Relaxed point defects in HgAg3Ru4O12 (C2/m)

Each is one defect in a periodic cell, named by the atoms that it adds and removes. Nearby atoms may have rearranged, and its site needn't be the most stable one. Unless it was free, the lattice is the bulk crystal's, which may come from another functional.

One O vacancy (Ag12Hg4O47Ru16), relaxed in r2SCAN:
79
Lattice="5.2333 -9.0475 0.0001 5.2333 9.0475 0.0001 8.7396 0 11.054" pbc="T T T"
Hg 5.228 -0.01 0.001
Hg 7.842 4.517 0.002
Hg 5.747 -8.163 0.553
O 5.925 -4.576 1.325
O 3.625 -2.904 1.344
O 8.846 -2.803 1.328
O 6.221 -1.723 1.334
O 6.132 1.678 1.348
O 3.535 2.839 1.326
O 5.858 4.514 1.334
O 3.297 -0.05 1.405
O 8.443 0.027 1.35
O 8.767 2.826 1.405
O 6.268 7.316 1.353
Ru 5.282 -3.077 2.34
Ru 10.474 -3.002 2.339
Ru 7.859 -1.497 2.339
Ru 5.156 3.025 2.344
Ru 7.8 -7.577 2.362
Ru 7.781 1.497 2.363
Ru 10.46 2.948 2.355
Ru 7.876 7.475 2.364
O 6.795 -6.34 3.446
O 9.793 -4.5 3.441
O 6.902 -2.847 3.431
O 9.489 -1.682 3.43
O 12.433 -0.09 3.446
O 9.412 1.639 3.431
O 4.269 -1.798 3.461
O 7.173 -0.028 3.461
O 4.161 1.747 3.462
O 6.765 2.795 3.465
O 9.916 4.474 3.461
O 6.861 6.171 3.45
Ag 9.572 -7.532 5.532
Ag 9.584 -4.525 5.51
Ag 6.996 -3.002 5.51
Ag 12.215 -3.02 5.528
Ag 9.606 -1.533 5.511
Ag 6.96 -0.012 5.528
Ag 12.235 -0.035 5.509
Ag 9.571 1.528 5.501
Ag 6.95 2.986 5.526
Ag 12.209 2.978 5.515
Ag 9.62 4.501 5.517
Ag 9.611 7.485 5.525
O 12.35 -6.232 7.595
O 9.369 -4.523 7.58
O 12.346 -2.795 7.6
O 9.735 -1.707 7.591
O 14.967 -1.701 7.601
O 6.752 0.003 7.597
O 11.974 0.004 7.573
O 9.744 1.737 7.571
O 14.987 1.712 7.608
O 12.366 2.824 7.592
O 9.356 4.541 7.58
O 12.348 6.23 7.585
Ru 11.374 -7.543 8.71
Ru 8.736 -3.006 8.693
Ru 13.969 -3.001 8.684
Ru 11.343 -1.493 8.7
Ru 11.362 1.514 8.67
Ru 8.738 3.024 8.676
Ru 13.986 3.02 8.683
Ru 11.368 7.538 8.701
O 13.015 -7.331 9.694
O 13.313 -4.518 9.688
O 10.383 -2.835 9.687
O 15.608 -2.835 9.703
O 12.99 -1.676 9.706
O 10.706 0.03 9.686
O 15.932 0 9.7
O 12.998 1.691 9.683
O 10.375 2.828 9.697
O 15.622 2.838 9.71
O 13.321 4.523 9.701
O 12.976 7.316 9.663
Hg 11.368 4.539 11.043
